Relaxed surfaces of Zr2Cu2Si3 (P4/nmm)

Miller indices refer to the conventional cell with roughly a = 3.7 Å, c = 15.2 Å. A slab's termination, or an adsorbate's site, needn't be the most stable one. Unless it was free, the lattice is the bulk crystal's, which may come from another functional.

A (112) slab (32 Cu, 48 Si and 32 Zr atoms), relaxed in r2SCAN:
112
Lattice="10.5234 0 0 0 16.5659 0 0 0 24.9785" pbc="T T F"
Si 2.631 12.344 7.52
Si 7.893 12.344 7.52
Si 0 5.458 8.125
Si 5.262 5.458 8.125
Si 2.631 14.551 8.243
Si 7.892 14.551 8.243
Zr 0 13.24 8.293
Zr 5.262 13.24 8.293
Zr 2.631 6.033 8.473
Zr 7.893 6.033 8.473
Cu 1.33 10.635 8.522
Cu 3.932 10.635 8.522
Cu 6.592 10.635 8.522
Cu 9.194 10.635 8.522
Cu 1.308 3.537 8.928
Cu 3.954 3.537 8.928
Cu 6.569 3.537 8.928
Cu 9.216 3.537 8.928
Si 2.631 8.711 9.044
Si 7.893 8.711 9.044
Zr 0 8.008 9.119
Zr 5.262 8.008 9.119
Zr 2.631 0.708 9.543
Zr 7.893 0.708 9.543
Si 0 1.661 9.549
Si 5.262 1.661 9.549
Si 0 11.542 10.242
Si 5.262 11.542 10.242
Si 1.223 14.896 10.175
Si 4.038 14.896 10.175
Si 6.485 14.896 10.175
Si 9.3 14.896 10.175
Zr 2.631 12.488 10.558
Zr 7.893 12.488 10.558
Si 2.631 4.541 10.688
Si 7.893 4.541 10.688
Zr 0 5.267 10.932
Zr 5.262 5.267 10.932
Cu 1.348 9.744 11.009
Cu 3.914 9.744 11.009
Cu 6.609 9.744 11.009
Cu 9.176 9.744 11.009
Cu 1.287 2.652 11.385
Cu 3.974 2.652 11.385
Cu 6.549 2.652 11.385
Cu 9.236 2.652 11.385
Zr 2.631 7.194 11.551
Zr 7.893 7.194 11.551
Si 0 7.878 11.808
Si 5.262 7.878 11.808
Zr 0 0.007 11.929
Zr 5.262 0.007 11.929
Si 2.631 0.845 12.21
Si 7.892 0.845 12.21
Si 1.337 14.059 12.489
Si 3.925 14.059 12.489
Si 6.598 14.059 12.489
Si 9.187 14.059 12.489
Si 2.631 10.707 12.768
Si 7.893 10.707 12.768
Zr 0 11.545 13.049
Zr 5.262 11.545 13.049
Si 0 3.675 13.171
Si 5.262 3.675 13.171
Zr 2.631 4.359 13.428
Zr 7.893 4.359 13.428
Cu 1.287 8.9 13.593
Cu 3.974 8.9 13.593
Cu 6.549 8.9 13.593
Cu 9.236 8.9 13.593
Cu 1.348 1.808 13.969
Cu 3.914 1.808 13.969
Cu 6.609 1.808 13.969
Cu 9.176 1.808 13.969
Zr 0 6.285 14.046
Zr 5.262 6.285 14.046
Si 2.631 7.011 14.29
Si 7.893 7.011 14.29
Zr 2.631 15.63 14.421
Zr 7.893 15.63 14.421
Si 0 0.01 14.736
Si 5.262 0.01 14.736
Si 1.223 13.222 14.803
Si 4.039 13.222 14.803
Si 6.485 13.222 14.803
Si 9.3 13.222 14.803
Si 0 9.891 15.429
Si 5.262 9.891 15.429
Zr 2.631 10.844 15.435
Zr 7.893 10.844 15.435
Si 2.631 2.841 15.935
Si 7.892 2.841 15.935
Zr 0 3.544 15.86
Zr 5.262 3.544 15.86
Cu 1.308 8.015 16.051
Cu 3.954 8.015 16.051
Cu 6.569 8.015 16.051
Cu 9.216 8.015 16.051
Cu 1.33 0.917 16.456
Cu 3.932 0.917 16.456
Cu 6.591 0.917 16.456
Cu 9.193 0.917 16.456
Zr 2.631 5.52 16.505
Zr 7.892 5.52 16.505
Si 2.631 13.568 16.735
Si 7.893 13.568 16.735
Zr 0 14.878 16.686
Zr 5.262 14.878 16.686
Si 0 6.095 16.854
Si 5.262 6.095 16.854
Si 2.631 15.775 17.458
Si 7.892 15.775 17.458

A (112) slab with H added as an adsorbate (32 Cu, 1 H, 48 Si and 32 Zr atoms), relaxed in r2SCAN with the first 58 atoms held:
113
Lattice="10.5234 0 0 0 16.5659 0 0 0 24.9785" pbc="T T F"
Si 2.631 12.344 6.27
Si 7.893 12.344 6.27
Si 0 5.458 6.875
Si 5.262 5.458 6.875
Zr 0 13.24 7.043
Zr 5.262 13.24 7.043
Si 2.631 14.551 6.993
Si 7.892 14.551 6.993
Zr 2.631 6.033 7.223
Zr 7.893 6.033 7.223
Cu 1.33 10.635 7.272
Cu 3.932 10.635 7.272
Cu 6.592 10.635 7.272
Cu 9.194 10.635 7.272
Cu 1.308 3.537 7.678
Cu 3.954 3.537 7.678
Cu 6.569 3.537 7.678
Cu 9.216 3.537 7.678
Si 2.631 8.711 7.794
Si 7.893 8.711 7.794
Zr 0 8.008 7.869
Zr 5.262 8.008 7.869
Zr 2.631 0.708 8.293
Zr 7.893 0.708 8.293
Si 0 1.661 8.299
Si 5.262 1.661 8.299
Si 1.223 14.896 8.925
Si 4.038 14.896 8.925
Si 6.485 14.896 8.925
Si 9.3 14.896 8.925
Si 0 11.542 8.992
Si 5.262 11.542 8.992
Zr 2.631 12.488 9.308
Zr 7.893 12.488 9.308
Si 2.631 4.541 9.438
Si 7.893 4.541 9.438
Zr 0 5.267 9.682
Zr 5.262 5.267 9.682
Cu 1.348 9.744 9.759
Cu 3.914 9.744 9.759
Cu 6.609 9.744 9.759
Cu 9.176 9.744 9.759
Cu 1.287 2.652 10.135
Cu 3.974 2.652 10.135
Cu 6.549 2.652 10.135
Cu 9.236 2.652 10.135
Zr 2.631 7.194 10.301
Zr 7.893 7.194 10.301
Si 0 7.878 10.558
Si 5.262 7.878 10.558
Zr 0 0.007 10.679
Zr 5.262 0.007 10.679
Si 2.631 0.845 10.96
Si 7.892 0.845 10.96
Si 1.337 14.059 11.239
Si 3.925 14.059 11.239
Si 6.598 14.059 11.239
Si 9.187 14.059 11.239
Si 2.631 10.726 11.506
Si 7.893 10.705 11.528
Zr -0.001 11.545 11.789
Zr 5.262 11.545 11.789
Si 0.001 3.691 11.925
Si 5.26 3.691 11.925
Zr 2.631 4.365 12.179
Zr 7.893 4.355 12.171
Cu 1.303 8.904 12.319
Cu 3.959 8.904 12.319
Cu 6.553 8.893 12.35
Cu 9.232 8.893 12.35
Cu 1.348 1.814 12.72
Cu 3.914 1.814 12.72
Cu 6.609 1.812 12.72
Cu 9.176 1.812 12.72
Zr 5.273 6.312 12.823
Zr 10.512 6.312 12.823
Si 2.631 7.019 13.045
Si 7.893 6.989 13.025
Zr 2.631 15.63 13.171
Zr 7.893 15.622 13.174
Si -0.001 0.01 13.485
Si 5.262 0.01 13.485
Si 1.211 13.224 13.551
Si 4.051 13.224 13.551
Si 6.497 13.209 13.56
Si 9.288 13.209 13.56
Si 0.027 9.895 14.131
Si 5.235 9.895 14.131
Zr 7.893 10.786 14.226
Zr 2.631 10.855 14.171
Zr 5.264 3.555 14.611
Zr 10.521 3.555 14.611
Si 2.631 2.846 14.688
Si 7.892 2.849 14.694
Cu 1.304 8.025 14.803
Cu 3.957 8.026 14.803
Cu 6.596 8.067 14.864
Cu 9.189 8.068 14.864
Cu 1.331 0.921 15.203
Cu 3.931 0.921 15.203
Cu 6.592 0.921 15.203
Cu 9.192 0.921 15.203
Zr 2.631 5.517 15.253
Zr 7.892 5.524 15.253
Zr 5.264 14.879 15.434
Zr 10.521 14.879 15.434
H 7.893 8.961 15.525
Si 2.631 13.571 15.472
Si 7.893 13.568 15.496
Si 0 6.105 15.609
Si 5.262 6.105 15.609
Si 2.631 15.776 16.204
Si 7.892 15.781 16.209

A (112) slab with H added as an adsorbate (32 Cu, 1 H, 48 Si and 32 Zr atoms), relaxed in r2SCAN with the first 58 atoms held:
113
Lattice="10.5234 0 0 0 16.5659 0 0 0 24.9785" pbc="T T F"
Si 2.631 12.344 6.27
Si 7.893 12.344 6.27
Si 0 5.458 6.875
Si 5.262 5.458 6.875
Zr 0 13.24 7.043
Zr 5.262 13.24 7.043
Si 2.631 14.551 6.993
Si 7.892 14.551 6.993
Zr 2.631 6.033 7.223
Zr 7.893 6.033 7.223
Cu 1.33 10.635 7.272
Cu 3.932 10.635 7.272
Cu 6.592 10.635 7.272
Cu 9.194 10.635 7.272
Cu 1.308 3.537 7.678
Cu 3.954 3.537 7.678
Cu 6.569 3.537 7.678
Cu 9.216 3.537 7.678
Si 2.631 8.711 7.794
Si 7.893 8.711 7.794
Zr 0 8.008 7.869
Zr 5.262 8.008 7.869
Zr 2.631 0.708 8.293
Zr 7.893 0.708 8.293
Si 0 1.661 8.299
Si 5.262 1.661 8.299
Si 1.223 14.896 8.925
Si 4.038 14.896 8.925
Si 6.485 14.896 8.925
Si 9.3 14.896 8.925
Si 0 11.542 8.992
Si 5.262 11.542 8.992
Zr 2.631 12.488 9.308
Zr 7.893 12.488 9.308
Si 2.631 4.541 9.438
Si 7.893 4.541 9.438
Zr 0 5.267 9.682
Zr 5.262 5.267 9.682
Cu 1.348 9.744 9.759
Cu 3.914 9.744 9.759
Cu 6.609 9.744 9.759
Cu 9.176 9.744 9.759
Cu 1.287 2.652 10.135
Cu 3.974 2.652 10.135
Cu 6.549 2.652 10.135
Cu 9.236 2.652 10.135
Zr 2.631 7.194 10.301
Zr 7.893 7.194 10.301
Si 0 7.878 10.558
Si 5.262 7.878 10.558
Zr 0 0.007 10.679
Zr 5.262 0.007 10.679
Si 2.631 0.845 10.96
Si 7.892 0.845 10.96
Si 1.337 14.059 11.239
Si 3.925 14.059 11.239
Si 6.598 14.059 11.239
Si 9.187 14.059 11.239
Si 2.63 10.705 11.519
Si 7.889 10.717 11.516
Zr 0.002 11.543 11.799
Zr 5.262 11.547 11.796
Si 5.262 3.679 11.923
Si 10.521 3.677 11.933
Zr 2.631 4.356 12.172
Zr 7.892 4.358 12.171
Cu 1.288 8.897 12.347
Cu 3.975 8.902 12.346
Cu 6.551 8.902 12.346
Cu 9.231 8.91 12.327
Cu 1.343 1.807 12.719
Cu 3.921 1.804 12.712
Cu 6.611 1.808 12.72
Cu 9.177 1.807 12.72
Zr 0.003 6.287 12.8
Zr 5.26 6.287 12.796
Si 2.631 7.01 13.035
Si 7.894 7.007 13.033
Zr 2.632 15.63 13.173
Zr 7.894 15.628 13.173
Si 0 0.004 13.484
Si 5.265 0.009 13.486
Si 1.227 13.222 13.554
Si 4.035 13.222 13.553
Si 6.484 13.225 13.553
Si 9.301 13.222 13.553
Si 0.006 9.881 14.175
Si 5.261 9.901 14.178
Zr 2.633 10.855 14.189
Zr 7.883 10.853 14.187
Si 2.643 2.816 14.649
Zr 0.016 3.547 14.645
Zr 5.261 3.545 14.618
Si 7.9 2.844 14.667
Cu 1.301 7.999 14.827
Cu 3.948 8.024 14.804
Cu 6.56 8.019 14.806
Cu 9.151 8.08 14.781
Cu 1.33 0.911 15.205
Cu 3.938 0.91 15.21
Cu 6.598 0.92 15.205
Cu 9.198 0.92 15.205
Zr 2.628 5.502 15.23
Zr 7.884 5.52 15.248
Zr 0.001 14.875 15.436
Zr 5.263 14.875 15.436
Si 2.631 13.576 15.488
Si 7.895 13.571 15.483
Si 5.253 6.094 15.595
Si 10.467 6.18 15.615
H 0.922 4.774 16.039
Si 2.633 15.78 16.216
Si 7.895 15.777 16.208
